Relaxed structures from a DFT study of P substituting for Co at the Σ5 (310)[001] symmetric tilt grain boundary in fluorite CoSi2

They can include metastable forms and reference structures, such as a clean host or a free molecule. Learned potentials proposed many of the starting structures, and made any amorphous part.

A slab (Co57PSi116, net moment 2.2 μB), relaxed in r2SCAN with the first 30 atoms held:
174
Lattice="10.6311 0 0 0 8.4046 0 0 0 37.41" pbc="T T F"
Co 8.067 4.074 16.045
Si 1.344 8.139 16.164
Si 9.346 8.125 16.172
Si 1.404 2.187 16.713
Si 9.239 2.201 16.705
Co 5.44 6.574 16.734
Si 6.723 2.365 16.77
Si 3.931 2.54 16.78
Co 0.066 6.302 16.896
Co 10.599 3.744 17.556
Si 6.369 4.648 17.812
Co 4.032 4.795 17.834
Si 8.862 5.316 17.937
Co 2.718 0.79 18.036
Si 1.79 5.16 17.973
Si 3.649 7.077 18.015
Si 7.239 7.159 17.986
Co 8.003 0.861 18.071
Si 0.05 6.97 18.975
Si 9.291 2.719 19.149
Si 6.713 2.516 19.182
Si 1.285 2.681 19.154
Si 3.923 2.696 19.159
Co 5.461 6.512 19.225
Co 7.825 4.416 19.842
Si 6.624 0.042 19.986
Si 4.031 0.055 19.976
Si 9.226 0.244 19.969
Si 1.411 0.268 19.961
Co 2.617 4.339 19.97
P 6.691 3.026 6.173
Si 0.022 1.435 6.479
Co 5.332 1.539 6.787
Si 9.341 5.767 6.847
Si 1.207 5.702 6.87
Si 3.85 5.772 6.902
Co 2.599 4.081 7.545
Co 7.995 4.071 7.471
Si 1.399 8.208 7.604
Si 9.226 8.2 7.575
Si 3.925 8.312 7.556
Si 6.613 8.344 7.654
Co 5.299 6.617 8.329
Si 1.3 2.379 8.421
Si 3.977 2.414 8.375
Si 6.635 2.411 8.436
Si 9.302 2.425 8.384
Co 0.009 6.648 8.535
Si 3.982 4.888 9.231
Si 6.664 4.944 9.157
Si 9.28 4.929 9.246
Co 2.656 0.723 9.287
Co 7.979 0.745 9.258
Si 1.335 4.902 9.275
Co 10.612 3.241 10.081
Co 5.329 3.258 10.079
Si 4.016 7.44 10.061
Si 6.624 7.437 10.069
Si 9.281 7.472 10.146
Si 1.356 7.455 10.15
Si 1.314 1.563 10.938
Si 4.005 1.571 10.92
Si 6.641 1.567 10.945
Si 9.306 1.558 10.947
Co 2.698 5.76 10.929
Co 7.934 5.764 10.927
Si 9.27 4.069 11.745
Si 1.348 4.068 11.757
Si 3.998 4.071 11.786
Si 6.626 4.087 11.772
Co 0.011 8.278 11.815
Co 5.318 8.274 11.776
Co 2.667 2.38 12.607
Co 7.957 2.401 12.626
Si 1.355 6.591 12.63
Si 9.289 6.597 12.615
Si 3.99 6.598 12.662
Si 6.648 6.603 12.651
Si 9.29 0.722 13.432
Co 10.613 4.894 13.403
Si 1.364 0.691 13.457
Si 4.011 0.724 13.477
Si 6.624 0.727 13.471
Co 5.309 4.905 13.508
Si 1.278 3.176 14.247
Si 9.322 3.198 14.279
Si 3.928 3.255 14.291
Si 6.68 3.261 14.305
Co 8.012 7.483 14.343
Co 2.674 7.455 14.37
Si 1.316 5.759 15.049
Si 6.72 5.723 15.084
Si 9.323 5.745 15.101
Co 10.624 1.398 15.157
Co 5.31 1.634 15.225
Si 3.958 5.673 15.238
Si 6.65 8.328 15.944
Co 2.459 4.049 15.959
Si 4.023 8.328 15.979
Co 5.304 1.786 20.726
Co 10.596 1.866 20.807
Si 1.343 6.003 20.834
Si 9.254 6.011 20.798
Si 3.958 5.981 20.878
Si 6.676 6.02 21.012
Si 9.231 3.546 21.622
Co 2.645 7.729 21.641
Si 1.321 3.53 21.666
Si 3.976 3.488 21.666
Si 6.601 3.497 21.656
Co 7.991 7.737 21.682
Si 1.312 1.008 22.488
Si 3.984 0.998 22.505
Si 6.615 0.993 22.508
Si 9.297 1.02 22.512
Co 10.589 5.204 22.472
Co 5.29 5.163 22.559
Co 2.649 2.676 23.335
Co 7.939 2.689 23.318
Si 1.323 6.87 23.339
Si 3.965 6.877 23.348
Si 6.626 6.884 23.381
Si 9.285 6.882 23.37
Co 0.001 0.162 24.162
Co 5.294 0.155 24.2
Si 3.959 4.339 24.218
Si 6.625 4.344 24.221
Si 1.299 4.36 24.179
Si 9.277 4.358 24.176
Si 1.319 1.843 25.011
Si 9.27 1.835 25.004
Si 3.988 1.859 25.03
Si 6.615 1.856 25.03
Co 2.655 6.029 25.046
Co 7.936 6.031 25.054
Si 9.257 7.749 25.816
Si 1.372 7.771 25.819
Co 10.596 3.503 25.88
Co 5.298 3.556 25.923
Si 3.98 7.713 25.896
Si 6.587 7.698 25.91
Co 2.678 1.03 26.711
Co 7.926 0.983 26.692
Si 1.3 5.209 26.689
Si 9.283 5.2 26.69
Si 3.906 5.196 26.787
Si 6.662 5.187 26.768
Co 0.009 6.964 27.408
Si 1.263 2.628 27.543
Si 9.274 2.634 27.549
Si 3.988 2.709 27.578
Si 6.656 2.709 27.583
Co 5.254 6.855 27.682
Si 1.29 0.2 28.363
Si 3.979 0.231 28.422
Si 6.656 0.157 28.411
Si 9.258 0.164 28.406
Co 2.468 4.322 28.48
Co 8.065 4.353 28.495
Si 9.441 6.136 29.039
Si 6.668 6.044 29.169
Si 1.275 6.124 29.175
Co 10.559 1.835 29.28
Co 5.374 1.876 29.341
Si 3.846 6.073 29.318
Si 4.074 3.62 29.939
Co 10.547 4.282 29.976
Si 1.739 2.86 30.142
Co 8.001 7.546 30.09
Co 2.581 7.824 30.062
Si 8.647 2.879 30.153
Si 7.049 1.093 30.653
Si 3.692 1.268 30.735
Si 8.263 5.204 30.865
